Relaxed structures from a DFT study of C on Ge's site next to P on Ge's site in Ge (Fd-3m); at the measured lattice

They can include metastable forms, forms that only their symmetry keeps from distorting, and reference structures, such as a clean host or a free molecule. Many lattices were held, and may come from another functional. Learned potentials proposed many of the starting structures, and made any amorphous part.

A supercell with the defect (1 C, 214 Ge and 1 P atoms, charge -1), relaxed in r2SCAN:
216
Lattice="-16.9712 0.0001 0 -0.0001 16.9732 0 0 0 -16.9735" pbc="T T T"
Ge -4.842 12.033 -16.391
Ge -2.124 14.738 -16.393
Ge -16.271 0.694 -16.272
Ge -10.611 0.689 -16.274
Ge -4.947 0.693 -16.278
Ge -13.427 3.516 -16.266
Ge -7.759 3.539 -16.274
Ge -2.12 3.531 -16.27
Ge -10.585 6.357 -16.265
Ge -4.914 6.403 -16.278
Ge -7.765 9.202 -16.274
Ge -1.978 9.202 -16.274
Ge -16.265 11.876 -16.266
Ge -10.601 12.021 -16.272
Ge -13.472 14.814 -16.276
Ge -7.766 14.85 -16.28
Ge -16.242 6.333 -16.244
Ge -13.397 9.17 -16.242
Ge -12.014 2.104 -14.851
Ge -6.347 2.116 -14.861
Ge -0.707 2.111 -14.858
Ge -9.172 4.945 -14.851
Ge -3.525 4.96 -14.861
Ge -6.35 7.787 -14.86
Ge -9.178 10.611 -14.859
Ge -3.48 10.61 -14.915
Ge -12.029 13.426 -14.86
Ge -6.294 13.427 -14.929
Ge -0.704 13.38 -14.912
Ge -3.518 16.193 -14.931
Ge -14.855 16.253 -14.86
Ge -9.186 16.252 -14.862
Ge -14.833 4.923 -14.837
Ge -11.986 7.763 -14.835
Ge -0.663 7.751 -14.824
Ge -14.814 10.564 -14.822
Ge -7.778 0.705 -13.453
Ge -2.129 0.664 -13.482
Ge -4.914 9.205 -13.475
Ge -7.738 12.031 -13.479
Ge -2.116 12.014 -13.451
Ge -16.275 14.815 -13.475
Ge -4.943 14.844 -13.462
Ge -13.437 0.688 -13.437
Ge -16.263 3.516 -13.428
Ge -10.599 3.528 -13.439
Ge -4.94 3.538 -13.449
Ge -13.424 6.353 -13.426
Ge -7.76 6.366 -13.438
Ge -2.111 6.355 -13.427
Ge -16.242 9.172 -13.405
Ge -10.585 9.193 -13.429
Ge -13.426 12.01 -13.424
Ge -10.611 14.841 -13.449
Ge -14.847 2.104 -12.016
Ge -9.185 2.116 -12.026
Ge -3.526 2.108 -12.048
Ge -12.011 4.942 -12.014
Ge -0.697 4.942 -12.014
Ge -6.346 4.952 -12.024
Ge -14.833 7.765 -11.995
Ge -9.172 7.779 -12.017
Ge -3.525 7.789 -12.032
Ge -12.01 10.601 -12.016
Ge -6.34 10.611 -12.049
Ge -0.702 10.605 -12.025
Ge -14.858 13.427 -12.032
Ge -9.18 13.43 -12.046
Ge -3.53 13.433 -12.04
Ge -0.708 16.244 -12.049
Ge -12.02 16.25 -12.022
Ge -6.36 16.263 -12.045
Ge -16.274 0.689 -10.612
Ge -10.611 0.703 -10.611
Ge -4.953 0.71 -10.627
Ge -13.437 3.526 -10.599
Ge -7.775 3.541 -10.613
Ge -2.125 3.535 -10.607
Ge -16.263 6.356 -10.588
Ge -10.599 6.367 -10.6
Ge -4.94 6.377 -10.61
Ge -13.427 9.193 -10.589
Ge -7.759 9.202 -10.611
Ge -2.12 9.198 -10.603
Ge -16.271 12.02 -10.602
Ge -10.611 12.024 -10.606
Ge -4.945 12.024 -10.616
Ge -13.45 14.842 -10.61
Ge -2.125 14.845 -10.616
Ge -7.782 14.852 -10.626
Ge -12.023 2.114 -9.186
Ge -6.36 2.13 -9.202
Ge -0.711 2.123 -9.196
Ge -14.847 4.944 -9.176
Ge -9.185 4.954 -9.189
Ge -3.526 4.975 -9.181
Ge -12.014 7.778 -9.176
Ge -6.348 7.789 -9.188
Ge -0.707 7.786 -9.183
Ge -14.855 10.61 -9.183
Ge -9.194 10.613 -9.2
Ge -3.532 10.618 -9.189
Ge -12.046 13.43 -9.182
Ge -6.371 13.442 -9.21
Ge -0.717 13.435 -9.188
Ge -14.861 16.252 -9.189
Ge -9.198 16.263 -9.2
Ge -3.54 16.273 -9.211
Ge -13.453 0.705 -7.777
Ge -7.787 0.715 -7.787
Ge -2.134 0.714 -7.787
Ge -16.275 3.539 -7.761
Ge -10.611 3.539 -7.775
Ge -4.953 3.555 -7.783
Ge -13.437 6.365 -7.76
Ge -7.778 6.381 -7.777
Ge -16.271 9.2 -7.766
Ge -10.611 9.202 -7.761
Ge -4.947 9.206 -7.765
Ge -7.79 12.031 -7.787
Ge -2.134 12.032 -7.763
Ge -16.28 14.846 -7.764
Ge -10.628 14.853 -7.782
Ge -4.96 14.86 -7.798
Ge -2.129 6.409 -7.736
Ge -13.481 12.029 -7.736
Ge -14.861 2.117 -6.351
Ge -9.198 2.128 -6.361
Ge -3.54 2.139 -6.372
Ge -6.36 4.973 -6.362
Ge -14.855 7.787 -6.352
Ge -9.186 7.79 -6.351
Ge -6.37 10.628 -6.376
Ge -0.711 10.613 -6.353
Ge -9.21 13.443 -6.373
Ge -3.56 13.461 -6.37
Ge -12.045 16.262 -6.361
Ge -6.372 16.276 -6.375
Ge -0.728 16.271 -6.37
Ge -12.02 4.95 -6.349
Ge -0.708 4.977 -6.342
Ge -3.518 7.859 -6.292
Ge -12.045 10.609 -6.343
Ge -14.929 13.419 -6.293
Ge -10.628 0.71 -4.952
Ge -4.96 0.725 -4.959
Ge -7.782 3.554 -4.951
Ge -4.96 12.036 -4.956
Ge -7.801 14.862 -4.961
Ge -2.137 14.856 -4.955
Ge -16.279 0.692 -4.945
Ge -13.45 3.538 -4.94
Ge -2.125 3.544 -4.944
Ge -16.275 6.402 -4.914
Ge -10.61 6.376 -4.94
Ge -4.943 6.389 -4.943
Ge -13.472 9.203 -4.913
Ge -7.766 9.208 -4.949
Ge -10.617 12.024 -4.944
Ge -13.465 14.842 -4.941
Ge -2.124 9.321 -4.837
Ge -16.393 12.023 -4.837
Ge -6.37 13.465 -3.564
Ge -3.559 16.272 -3.56
Ge -12.046 2.11 -3.529
Ge -6.371 2.138 -3.54
Ge -0.716 2.116 -3.534
Ge -14.858 4.96 -3.526
Ge -9.18 4.974 -3.528
Ge -3.53 4.968 -3.532
Ge -12.028 7.788 -3.525
Ge -0.704 7.84 -3.479
Ge -6.294 7.857 -3.525
Ge -14.908 10.606 -3.481
Ge -9.184 10.62 -3.536
Ge -12.037 13.433 -3.532
Ge -14.929 16.194 -3.518
Ge -9.21 16.274 -3.541
Ge -3.41 10.937 -3.412
Ge -1.034 13.31 -3.408
C -2.536 12.426 -2.525
Ge -13.48 0.664 -2.128
Ge -7.79 0.715 -2.129
Ge -2.134 0.691 -2.131
Ge -16.271 3.529 -2.119
Ge -10.61 3.534 -2.123
Ge -4.945 3.544 -2.123
Ge -13.426 6.352 -2.109
Ge -7.738 6.407 -2.13
Ge -2.116 6.378 -2.113
Ge -10.6 9.199 -2.12
Ge -4.841 9.319 -2.132
Ge -13.45 12.016 -2.115
Ge -7.762 12.034 -2.133
Ge -16.392 14.738 -2.122
Ge -10.617 14.845 -2.123
Ge -4.959 14.857 -2.135
Ge -16.265 9.193 -1.975
Ge -3.41 13.313 -1.035
Ge -14.854 2.111 -0.709
Ge -9.194 2.128 -0.712
Ge -3.532 2.117 -0.717
Ge -12.009 4.944 -0.699
Ge -6.34 4.977 -0.71
Ge -0.702 4.953 -0.704
Ge -14.814 7.75 -0.663
Ge -9.178 7.787 -0.709
Ge -3.48 7.843 -0.709
Ge -12.02 10.606 -0.705
Ge -6.349 10.615 -0.714
P -0.694 10.609 -0.708
Ge -14.908 13.383 -0.705
Ge -9.184 13.437 -0.718
Ge -12.044 16.244 -0.708
Ge -6.37 16.277 -0.728
Ge -0.712 16.254 -0.712
